Relaxed structures from a DFT study of SiH3OC(CH3)(CHC(CH3)(O)) adsorbed on Si-terminated IrSi(011) (axes b < a < c)

They can include metastable forms and reference structures, such as a clean host or a free molecule. Learned potentials proposed many of the starting structures, and made any amorphous part.

A slab (C5H10Ir48O2Si49), relaxed in rev-vdW-DF2 with the first 48 atoms held:
114
Lattice="13.176 0 0 -5.5698 11.9409 0 0 0 25" pbc="T T F"
Si 6.923 2.416 6
Si -0.296 2.818 6
Si 2.237 5.401 6
Si 8.194 5.803 6
Si -2.449 8.386 6
Si 3.507 8.788 6
Si 6.04 11.371 6
Si -1.179 11.774 6
Ir 0.398 0.6 6.788
Ir 4.62 2.107 6.788
Ir 8.888 3.585 6.788
Ir -0.066 5.092 6.788
Ir 4.201 6.571 6.788
Ir 8.423 8.078 6.788
Ir -0.485 9.556 6.788
Ir 3.737 11.063 6.788
Ir 6.696 0.194 7.05
Ir 10.963 1.672 7.05
Ir 2.009 3.179 7.05
Ir 6.277 4.657 7.05
Ir -2.677 6.164 7.05
Ir 1.59 7.643 7.05
Ir 5.812 9.15 7.05
Ir -3.096 10.628 7.05
Si 2.703 0.961 7.837
Si 8.66 1.364 7.837
Si 11.193 3.947 7.837
Si 3.973 4.349 7.837
Si 6.506 6.932 7.837
Si -0.713 7.334 7.837
Si 1.82 9.917 7.837
Si 7.777 10.319 7.837
Si 12.434 0.724 8.916
Si 5.215 1.126 8.916
Si 7.747 3.709 8.916
Si 0.528 4.111 8.916
Si 3.061 6.694 8.916
Si 9.018 7.096 8.916
Si -1.625 9.68 8.916
Si 4.331 10.082 8.916
Ir 10.131 0.415 9.704
Ir 1.222 1.894 9.704
Ir 5.444 3.401 9.704
Ir 9.712 4.879 9.704
Ir 0.758 6.386 9.704
Ir 5.025 7.864 9.704
Ir -3.929 9.371 9.704
Ir 0.339 10.849 9.704
Ir 7.521 1.499 9.909
Ir -1.38 2.963 9.899
Ir 2.835 4.493 9.909
Ir 7.117 5.962 9.907
Ir -1.857 7.472 9.883
Ir 2.43 8.949 9.893
Ir 6.64 10.46 9.913
Ir -2.258 11.933 9.911
Si 3.511 2.274 10.741
Si 9.507 2.652 10.744
Si -1.175 5.253 10.714
Si 4.818 5.639 10.729
Si 7.313 8.242 10.739
Si 0.133 8.614 10.718
Si -4.553 11.606 10.741
Si 2.626 11.226 10.754
Si 0.099 2.143 11.879
Si 6.14 2.487 11.882
Si 8.631 5.106 11.922
Si 1.404 5.504 11.929
Si 3.922 8.127 11.875
Si -3.242 8.461 11.869
Si -0.766 11.1 11.892
Si 5.254 11.465 11.892
Ir -2.5 6.25 12.498
Ir 1.614 7.834 12.526
Ir 6.85 0.276 12.605
Ir 10.967 1.866 12.58
Ir 2.153 3.279 12.574
Ir 6.292 4.84 12.562
Ir 5.97 9.246 12.597
Ir -3.074 10.803 12.585
Ir -0.517 4.323 12.743
Ir 4.196 1.352 12.808
Ir 8.371 2.883 12.774
Ir 3.676 5.875 12.783
Ir 8.006 7.311 12.797
Ir -1.007 8.829 12.75
Ir 3.323 10.304 12.815
Ir 7.495 11.842 12.803
Si 9.102 0.657 13.431
Si 1.864 1.064 13.404
Si 4.412 3.641 13.394
Si 5.663 7.025 13.403
Si 8.223 9.598 13.409
Si 0.976 9.978 13.414
Si 10.343 4.033 13.628
Si -0.284 6.627 13.61
O 10.17 4.195 15.31
H 9.171 6.702 15.449
H -0.553 4.461 15.496
H 0.863 9.815 15.467
C -0.147 6.566 15.607
H 1.678 5.414 15.681
C -2.403 5.339 15.824
C -1.049 5.398 15.782
H 1.938 7.162 15.784
C 1.27 6.345 16.105
O -0.724 7.791 16.086
C 9.792 6.352 16.296
Si -0.021 9.198 16.561
H -2.892 7.211 16.761
H -1.137 10.144 16.808
H 9.106 5.878 17.018
H 1.287 6.264 17.205
H 0.872 9.036 17.744

A slab (C5H10Ir48O2Si49), relaxed in rev-vdW-DF2 with the first 48 atoms held:
114
Lattice="13.176 0 0 -5.5698 11.9409 0 0 0 25" pbc="T T F"
Si 6.923 2.416 6
Si -0.296 2.818 6
Si 2.237 5.401 6
Si 8.194 5.803 6
Si -2.449 8.386 6
Si 3.507 8.788 6
Si 6.04 11.371 6
Si -1.179 11.774 6
Ir 0.398 0.6 6.788
Ir 4.62 2.107 6.788
Ir 8.888 3.585 6.788
Ir -0.066 5.092 6.788
Ir 4.201 6.571 6.788
Ir 8.423 8.078 6.788
Ir -0.485 9.556 6.788
Ir 3.737 11.063 6.788
Ir 6.696 0.194 7.05
Ir 10.963 1.672 7.05
Ir 2.009 3.179 7.05
Ir 6.277 4.657 7.05
Ir -2.677 6.164 7.05
Ir 1.59 7.643 7.05
Ir 5.812 9.15 7.05
Ir -3.096 10.628 7.05
Si 2.703 0.961 7.837
Si 8.66 1.364 7.837
Si 11.193 3.947 7.837
Si 3.973 4.349 7.837
Si 6.506 6.932 7.837
Si -0.713 7.334 7.837
Si 1.82 9.917 7.837
Si 7.777 10.319 7.837
Si 12.434 0.724 8.916
Si 5.215 1.126 8.916
Si 7.747 3.709 8.916
Si 0.528 4.111 8.916
Si 3.061 6.694 8.916
Si 9.018 7.096 8.916
Si -1.625 9.68 8.916
Si 4.331 10.082 8.916
Ir 10.131 0.415 9.704
Ir 1.222 1.894 9.704
Ir 5.444 3.401 9.704
Ir 9.712 4.879 9.704
Ir 0.758 6.386 9.704
Ir 5.025 7.864 9.704
Ir -3.929 9.371 9.704
Ir 0.339 10.849 9.704
Ir 7.518 1.499 9.895
Ir -1.384 2.967 9.91
Ir 2.828 4.49 9.887
Ir 7.108 5.955 9.916
Ir 2.44 8.945 9.903
Ir 6.636 10.454 9.905
Ir -1.814 7.524 10.011
Ir -2.267 11.931 9.959
Si 3.496 2.288 10.692
Si 9.498 2.64 10.725
Si -1.184 5.251 10.721
Si 4.803 5.63 10.716
Si 7.304 8.236 10.712
Si 0.195 8.617 10.698
Si 2.644 11.223 10.721
Si -4.578 11.612 10.75
Si -0.802 11 11.826
Si 0.071 2.067 11.88
Si 6.064 2.392 11.881
Si 8.538 5.05 11.88
Si 1.4 5.422 11.863
Si 3.849 8.036 11.879
Si -3.337 8.395 11.863
Si 5.23 11.401 11.883
Ir 6.834 0.206 12.515
Ir 2.127 3.199 12.486
Ir 6.214 4.732 12.541
Ir 5.909 9.172 12.535
Ir 10.941 1.787 12.566
Ir -2.593 6.168 12.566
Ir 1.529 7.771 12.568
Ir -3.095 10.677 12.701
Ir 4.102 1.159 12.765
Ir 8.322 2.805 12.762
Ir -0.538 4.256 12.757
Ir 3.63 5.794 12.762
Ir 7.924 7.234 12.769
Ir -1.121 8.763 12.786
Ir 3.283 10.224 12.777
Ir 7.479 11.797 12.807
Si 9.056 0.573 13.402
Si 4.323 3.51 13.372
Si 10.291 3.971 13.404
Si -0.315 6.522 13.399
Si 5.601 6.942 13.389
Si 8.112 9.53 13.391
Si 0.98 9.945 13.41
Si 1.776 1.086 13.599
C -1.272 9.621 14.714
C -2.211 10.803 14.698
C 3.648 0.337 14.868
O 0.245 10.061 15.076
O 2.376 0.943 15.181
H -3.033 10.576 15.396
H -2.652 8.177 15.484
H 5.7 0.582 15.554
H -0.965 7.765 15.822
C -1.676 8.602 15.764
C 4.676 0.804 15.878
H 4.582 1.891 16.005
H 2.34 10.624 16.362
Si 1.12 9.796 16.533
H 1.441 8.352 16.66
H -1.78 9.074 16.758
H 4.48 0.329 16.858
H 0.261 10.265 17.647

A slab (C5H10Ir48O2Si49), relaxed in rev-vdW-DF2 with the first 48 atoms held:
114
Lattice="13.176 0 0 -5.5698 11.9409 0 0 0 25" pbc="T T F"
Si 6.923 2.416 6
Si -0.296 2.818 6
Si 2.237 5.401 6
Si 8.194 5.803 6
Si -2.449 8.386 6
Si 3.507 8.788 6
Si 6.04 11.371 6
Si -1.179 11.774 6
Ir 0.398 0.6 6.788
Ir 4.62 2.107 6.788
Ir 8.888 3.585 6.788
Ir -0.066 5.092 6.788
Ir 4.201 6.571 6.788
Ir 8.423 8.078 6.788
Ir -0.485 9.556 6.788
Ir 3.737 11.063 6.788
Ir 6.696 0.194 7.05
Ir 10.963 1.672 7.05
Ir 2.009 3.179 7.05
Ir 6.277 4.657 7.05
Ir -2.677 6.164 7.05
Ir 1.59 7.643 7.05
Ir 5.812 9.15 7.05
Ir -3.096 10.628 7.05
Si 2.703 0.961 7.837
Si 8.66 1.364 7.837
Si 11.193 3.947 7.837
Si 3.973 4.349 7.837
Si 6.506 6.932 7.837
Si -0.713 7.334 7.837
Si 1.82 9.917 7.837
Si 7.777 10.319 7.837
Si 12.434 0.724 8.916
Si 5.215 1.126 8.916
Si 7.747 3.709 8.916
Si 0.528 4.111 8.916
Si 3.061 6.694 8.916
Si 9.018 7.096 8.916
Si -1.625 9.68 8.916
Si 4.331 10.082 8.916
Ir 10.131 0.415 9.704
Ir 1.222 1.894 9.704
Ir 5.444 3.401 9.704
Ir 9.712 4.879 9.704
Ir 0.758 6.386 9.704
Ir 5.025 7.864 9.704
Ir -3.929 9.371 9.704
Ir 0.339 10.849 9.704
Ir 7.519 1.508 9.912
Ir -1.383 2.967 9.901
Ir 2.836 4.489 9.906
Ir 7.112 5.964 9.911
Ir -1.857 7.456 9.904
Ir 6.638 10.46 9.907
Ir -2.257 11.935 9.906
Ir 2.431 8.951 9.955
Si 3.511 2.273 10.741
Si 9.509 2.65 10.746
Si 4.817 5.634 10.732
Si 7.311 8.245 10.741
Si 0.138 8.62 10.708
Si 2.597 11.261 10.73
Si -4.563 11.617 10.732
Si -1.161 5.229 10.775
Si 0.098 2.175 11.881
Si 6.138 2.488 11.886
Si 8.588 5.122 11.876
Si 1.437 5.505 11.895
Si 3.924 8.112 11.865
Si -3.258 8.454 11.863
Si -0.743 11.104 11.895
Si 5.26 11.476 11.883
Ir -3.078 10.807 12.543
Ir 6.84 0.28 12.639
Ir 10.986 1.868 12.608
Ir 2.165 3.283 12.585
Ir 6.287 4.83 12.584
Ir -2.544 6.245 12.589
Ir 5.969 9.254 12.583
Ir 1.643 7.845 12.671
Ir -1.024 8.854 12.695
Ir 3.308 10.304 12.725
Ir 4.196 1.343 12.808
Ir 8.368 2.873 12.798
Ir 3.692 5.867 12.796
Ir 7.999 7.32 12.807
Ir 7.493 11.85 12.803
Ir -0.482 4.371 12.905
Si 9.097 0.626 13.421
Si 1.864 1.062 13.395
Si 4.415 3.625 13.419
Si 10.317 4.054 13.418
Si -0.32 6.688 13.434
Si 5.679 7.027 13.384
Si 8.22 9.613 13.406
Si 0.952 10.02 13.573
H 0.012 3.829 14.785
C 1.572 8.074 14.905
H 3.622 8.72 15.176
O 1.044 9.387 15.155
H 1.261 5.992 15.341
C 0.688 6.931 15.349
H 3.369 6.976 15.475
C 2.926 7.976 15.591
H -2.403 7.852 15.834
C -0.527 6.882 16.029
H -1.005 8.972 16.025
Si -0.398 4.135 16.231
C -1.436 8.017 16.337
O -1.038 5.692 16.402
H -1.493 3.252 16.695
H 2.786 8.188 16.667
H 0.828 4.047 17.079
H -1.628 8.025 17.422

A slab (C5H10Ir48O2Si49), relaxed in rev-vdW-DF2 with the first 48 atoms held:
114
Lattice="13.176 0 0 -5.5698 11.9409 0 0 0 25" pbc="T T F"
Si 6.923 2.416 6
Si -0.296 2.818 6
Si 2.237 5.401 6
Si 8.194 5.803 6
Si -2.449 8.386 6
Si 3.507 8.788 6
Si 6.04 11.371 6
Si -1.179 11.774 6
Ir 0.398 0.6 6.788
Ir 4.62 2.107 6.788
Ir 8.888 3.585 6.788
Ir -0.066 5.092 6.788
Ir 4.201 6.571 6.788
Ir 8.423 8.078 6.788
Ir -0.485 9.556 6.788
Ir 3.737 11.063 6.788
Ir 6.696 0.194 7.05
Ir 10.963 1.672 7.05
Ir 2.009 3.179 7.05
Ir 6.277 4.657 7.05
Ir -2.677 6.164 7.05
Ir 1.59 7.643 7.05
Ir 5.812 9.15 7.05
Ir -3.096 10.628 7.05
Si 2.703 0.961 7.837
Si 8.66 1.364 7.837
Si 11.193 3.947 7.837
Si 3.973 4.349 7.837
Si 6.506 6.932 7.837
Si -0.713 7.334 7.837
Si 1.82 9.917 7.837
Si 7.777 10.319 7.837
Si 12.434 0.724 8.916
Si 5.215 1.126 8.916
Si 7.747 3.709 8.916
Si 0.528 4.111 8.916
Si 3.061 6.694 8.916
Si 9.018 7.096 8.916
Si -1.625 9.68 8.916
Si 4.331 10.082 8.916
Ir 10.131 0.415 9.704
Ir 1.222 1.894 9.704
Ir 5.444 3.401 9.704
Ir 9.712 4.879 9.704
Ir 0.758 6.386 9.704
Ir 5.025 7.864 9.704
Ir -3.929 9.371 9.704
Ir 0.339 10.849 9.704
Ir 7.52 1.497 9.907
Ir -1.377 2.965 9.884
Ir 2.836 4.494 9.909
Ir 7.12 5.964 9.908
Ir -1.855 7.473 9.893
Ir 2.429 8.95 9.899
Ir 6.641 10.458 9.914
Ir -2.257 11.931 9.911
Si 3.51 2.274 10.737
Si 9.503 2.657 10.72
Si -1.183 5.258 10.719
Si 4.82 5.64 10.73
Si 7.314 8.242 10.74
Si 0.135 8.614 10.736
Si -4.551 11.604 10.743
Si 2.627 11.222 10.756
Si 0.104 2.135 11.87
Si 6.131 2.482 11.878
Si 8.65 5.105 11.929
Si 1.411 5.51 11.927
Si 3.92 8.128 11.88
Si -3.229 8.466 11.875
Si -0.765 11.095 11.894
Si 5.26 11.447 11.895
Ir 10.965 1.855 12.51
Ir -2.493 6.257 12.534
Ir 1.616 7.838 12.549
Ir 6.848 0.273 12.605
Ir 2.154 3.279 12.568
Ir 6.301 4.831 12.559
Ir 5.977 9.24 12.603
Ir -3.071 10.802 12.59
Ir 8.357 2.871 12.75
Ir -0.513 4.315 12.727
Ir 4.193 1.352 12.803
Ir 3.684 5.869 12.786
Ir 8.016 7.305 12.794
Ir -1.001 8.825 12.782
Ir 3.329 10.316 12.824
Ir 7.498 11.837 12.807
Si 9.109 0.67 13.43
Si 1.863 1.064 13.404
Si 4.413 3.639 13.396
Si 5.67 7.018 13.397
Si 8.229 9.592 13.414
Si 0.975 9.988 13.425
Si 10.358 4.003 13.618
Si -0.271 6.619 13.621
O -0.081 6.529 15.305
H 9.292 0.866 15.438
H 1.001 4.072 15.505
H -2.518 6.216 15.456
C 10.265 4.12 15.62
H 8.431 5.26 15.708
H 8.183 3.515 15.848
C -2.018 5.295 15.781
C -0.667 5.374 15.832
O 10.852 2.902 16.106
C 8.854 4.341 16.141
C 0.331 4.386 16.326
Si 10.171 1.476 16.547
H 11.297 0.537 16.773
H -0.152 3.506 16.76
H 0.967 4.871 17.086
H 8.856 4.44 17.239
H 9.267 1.599 17.727
